Relaxed structures: P63/mmc Ta2AlC(0001) on Pnma NiSi(001)

10 cells of Ta2AlC(0001) on 5 of NiSi(001), with [14-50] along [120]; the film is strained by +3.4% and +0.9% in the plane and −1.6% along its normal. The learned potential PET-MAD placed the film on the substrate, for up to three pairs of terminations. DFT then relaxed up to 6 Å on each side of the interface, with the rest of the substrate held and the rest of the film rigid, and the same atoms of each slab alone.

The interface (20 Al, 20 C, 50 Ni, 50 Si and 40 Ta atoms), relaxed in r2SCAN+rVV10:
180
Lattice="-6.657 5.109 0 -3.3285 -10.218 0 0 0 40.32" pbc="T T F"
Si -4.159 -9.282 7.27
Si -7.488 -4.173 7.27
Si -4.159 -4.173 7.27
Si -7.488 0.936 7.27
Si -4.159 0.936 7.27
Ni -5.825 -7.796 7.687
Ni -9.154 -2.687 7.687
Ni -5.825 -2.687 7.687
Ni -2.497 -2.687 7.687
Ni -5.825 2.421 7.687
Ni -9.153 -5.196 8.35
Ni -5.824 -5.196 8.35
Ni -2.496 -5.196 8.35
Ni -5.824 -0.087 8.35
Ni -2.496 -0.087 8.35
Si -7.489 -6.755 8.825
Si -4.161 -6.755 8.825
Si -7.489 -1.646 8.825
Si -4.161 -1.646 8.825
Si -0.832 -1.646 8.825
Si -9.153 -3.497 9.842
Si -5.825 -3.497 9.842
Si -2.496 -3.497 9.842
Si -5.825 1.612 9.842
Si -2.496 1.612 9.842
Ni -7.49 -5.085 10.397
Ni -4.161 -5.085 10.397
Ni -7.49 0.024 10.397
Ni -4.161 0.024 10.397
Ni -0.833 0.024 10.397
Ni -4.161 -7.619 11.058
Ni -7.489 -2.51 11.058
Ni -4.161 -2.51 11.058
Ni -0.832 -2.51 11.058
Ni -4.161 2.599 11.058
Si -5.824 -6.025 11.654
Si -2.496 -6.025 11.654
Si -5.824 -0.916 11.654
Si -2.496 -0.916 11.654
Si -5.824 4.193 11.654
Si -4.161 -9.304 12.569
Si -7.489 -4.195 12.569
Si -4.161 -4.195 12.569
Si -7.489 0.914 12.569
Si -4.161 0.914 12.569
Ni -5.825 -7.705 13.158
Ni -9.153 -2.595 13.158
Ni -5.825 -2.595 13.158
Ni -2.496 -2.595 13.158
Ni -5.825 2.513 13.158
Ni -9.153 -5.15 13.84
Ni -5.825 -5.15 13.84
Ni -2.496 -5.15 13.84
Ni -5.825 -0.041 13.84
Ni -2.496 -0.041 13.84
Si -7.489 -6.749 14.429
Si -4.161 -6.749 14.429
Si -7.489 -1.64 14.429
Si -4.161 -1.64 14.429
Si -0.832 -1.64 14.429
Si -5.77 -3.504 15.33
Si -5.853 1.611 15.348
Si -9.103 -3.501 15.395
Si -2.543 -3.419 15.357
Si -2.532 1.653 15.364
Ni -7.602 0.078 15.853
Ni -7.418 -5.063 15.972
Ni -4.068 -5.088 15.976
Ni -4.13 0.024 15.955
Ni -0.949 0.011 15.968
Ni -4.141 -7.696 16.577
Ni -0.839 -2.484 16.568
Ni -4.235 2.596 16.602
Ni -7.311 -2.533 16.665
Ni -4.255 -2.547 16.709
Si -5.762 -6.112 17.141
Si -5.918 -0.736 17.115
Si -5.839 4.245 17.132
Si -2.426 -6.148 17.184
Si -2.596 -1.025 17.345
Si -4.202 -9.382 18.163
Si -4.393 0.965 18.185
Si -3.887 -4.377 18.283
Si -7.167 -4.337 18.339
Si -1.249 -3.721 18.397
Ni -9.017 -2.893 18.471
Ni -5.863 -7.835 18.56
Ni -5.914 2.622 18.69
Si -7.054 -1.901 18.954
Ni -2.982 -2.476 19.215
Ni -5.481 -5.58 19.404
Ni -2.156 -5.556 19.448
Ni -9.069 -5.169 19.355
Ni -2.695 0.109 19.392
Ni -6.301 0.228 19.354
Si -3.984 -7.19 19.648
Si -7.421 -6.661 19.641
Ni -5.407 -3.255 19.596
Si -0.948 -1.405 19.646
Si -4.65 -1.125 19.773
Ta -5.935 -7.638 21.509
Ta -1.257 -3.566 21.458
Ta -7.206 -1.504 21.542
Ta -2.927 -8.65 21.579
Ta -3.65 -5.534 21.621
Ta -6.667 -4.57 21.56
Ta -5.684 3.584 21.633
Ta -4.911 0.547 21.667
Ta -4.267 -2.549 21.822
Ta -2.022 -0.553 21.752
C -4.699 -9.002 22.793
C -2.387 -6.945 22.764
C -5.424 -5.93 22.801
C -8.4 -4.936 22.831
C -6.715 0.187 22.808
C -4.377 2.261 22.842
C -3.01 -3.911 22.869
C -6.089 -2.88 22.872
C -0.749 -1.889 22.911
C -3.759 -0.819 22.962
Ta -4.176 -7.285 24.044
Ta -1.824 -5.266 24.035
Ta -7.165 -6.278 24.057
Ta -4.855 -4.26 24.097
Ta -7.853 -3.2 24.055
Ta -2.485 -2.225 24.136
Ta -5.527 -1.164 24.111
Ta -0.167 -0.131 24.073
Ta -3.155 0.914 24.09
Ta -6.179 1.886 24.063
Al -2.958 -8.644 26.273
Al -5.953 -7.622 26.273
Al -3.623 -5.578 26.273
Al -6.619 -4.557 26.273
Al -1.293 -3.535 26.273
Al -4.289 -2.513 26.273
Al -7.285 -1.491 26.273
Al -1.959 -0.469 26.273
Al -4.955 0.552 26.273
Al -5.62 3.618 26.273
Ta -4.175 -7.289 28.474
Ta -7.171 -6.267 28.474
Ta -1.845 -5.245 28.474
Ta -4.841 -4.223 28.474
Ta -7.837 -3.202 28.474
Ta -2.511 -2.18 28.474
Ta -5.507 -1.158 28.474
Ta -0.181 -0.136 28.474
Ta -3.177 0.885 28.474
Ta -6.172 1.907 28.474
C -4.73 -8.994 29.708
C -2.4 -6.951 29.708
C -5.396 -5.929 29.708
C -8.391 -4.907 29.708
C -3.066 -3.885 29.708
C -6.061 -2.864 29.708
C -0.736 -1.842 29.708
C -3.732 -0.82 29.708
C -6.727 0.202 29.708
C -4.397 2.245 29.708
Ta -2.952 -8.659 30.932
Ta -5.948 -7.637 30.932
Ta -3.618 -5.593 30.932
Ta -6.613 -4.572 30.932
Ta -1.288 -3.55 30.932
Ta -4.283 -2.528 30.932
Ta -7.279 -1.506 30.932
Ta -1.953 -0.484 30.932
Ta -4.949 0.537 30.932
Ta -5.615 3.603 30.932
Al -4.178 -7.302 33.125
Al -7.174 -6.28 33.125
Al -1.848 -5.258 33.125
Al -4.844 -4.236 33.125
Al -7.839 -3.214 33.125
Al -2.514 -2.193 33.125
Al -5.51 -1.171 33.125
Al -0.184 -0.149 33.125
Al -3.18 0.873 33.125
Al -6.175 1.894 33.125

The strained slab of P63/mmc Ta2AlC(0001) alone (20 Al, 20 C and 40 Ta atoms), relaxed in r2SCAN+rVV10:
80
Lattice="-6.657 5.109 0 -3.3285 -10.218 0 0 0 25.6" pbc="T T F"
Ta -2.953 -8.705 7.075
Ta -5.949 -7.683 7.075
Ta -3.619 -5.639 7.075
Ta -6.614 -4.618 7.075
Ta -1.289 -3.596 7.075
Ta -4.285 -2.574 7.075
Ta -7.28 -1.552 7.075
Ta -1.955 -0.53 7.075
Ta -4.95 0.491 7.075
Ta -5.616 3.557 7.075
C -4.726 -9.027 8.241
C -2.396 -6.983 8.241
C -5.391 -5.962 8.241
C -8.387 -4.94 8.241
C -3.062 -3.918 8.241
C -6.057 -2.896 8.241
C -0.732 -1.874 8.241
C -3.727 -0.853 8.241
C -6.723 0.169 8.241
C -4.393 2.213 8.241
Ta -4.167 -7.31 9.492
Ta -7.163 -6.289 9.492
Ta -1.837 -5.267 9.492
Ta -4.833 -4.245 9.492
Ta -7.829 -3.223 9.492
Ta -2.503 -2.201 9.492
Ta -5.499 -1.18 9.492
Ta -0.173 -0.158 9.492
Ta -3.169 0.864 9.492
Ta -6.164 1.886 9.492
Al -2.955 -8.664 11.701
Al -5.951 -7.642 11.701
Al -3.621 -5.599 11.701
Al -6.617 -4.577 11.701
Al -1.291 -3.555 11.701
Al -4.287 -2.534 11.701
Al -7.282 -1.512 11.701
Al -1.957 -0.49 11.701
Al -4.952 0.532 11.701
Al -5.618 3.597 11.701
Ta -4.173 -7.309 13.901
Ta -7.169 -6.288 13.901
Ta -1.843 -5.266 13.901
Ta -4.839 -4.244 13.901
Ta -7.834 -3.222 13.901
Ta -2.509 -2.2 13.901
Ta -5.504 -1.179 13.901
Ta -0.179 -0.157 13.901
Ta -3.175 0.865 13.901
Ta -6.17 1.887 13.901
C -4.728 -9.015 15.135
C -2.398 -6.971 15.135
C -5.394 -5.949 15.135
C -8.389 -4.928 15.135
C -3.064 -3.906 15.135
C -6.059 -2.884 15.135
C -0.734 -1.862 15.135
C -3.729 -0.841 15.135
C -6.725 0.181 15.135
C -4.395 2.225 15.135
Ta -2.95 -8.679 16.359
Ta -5.945 -7.658 16.359
Ta -3.615 -5.614 16.359
Ta -6.611 -4.592 16.359
Ta -1.285 -3.57 16.359
Ta -4.281 -2.549 16.359
Ta -7.277 -1.527 16.359
Ta -1.951 -0.505 16.359
Ta -4.947 0.517 16.359
Ta -5.612 3.582 16.359
Al -4.176 -7.322 18.553
Al -7.172 -6.3 18.553
Al -1.846 -5.279 18.553
Al -4.842 -4.257 18.553
Al -7.837 -3.235 18.553
Al -2.512 -2.213 18.553
Al -5.507 -1.191 18.553
Al -0.182 -0.17 18.553
Al -3.177 0.852 18.553
Al -6.173 1.874 18.553
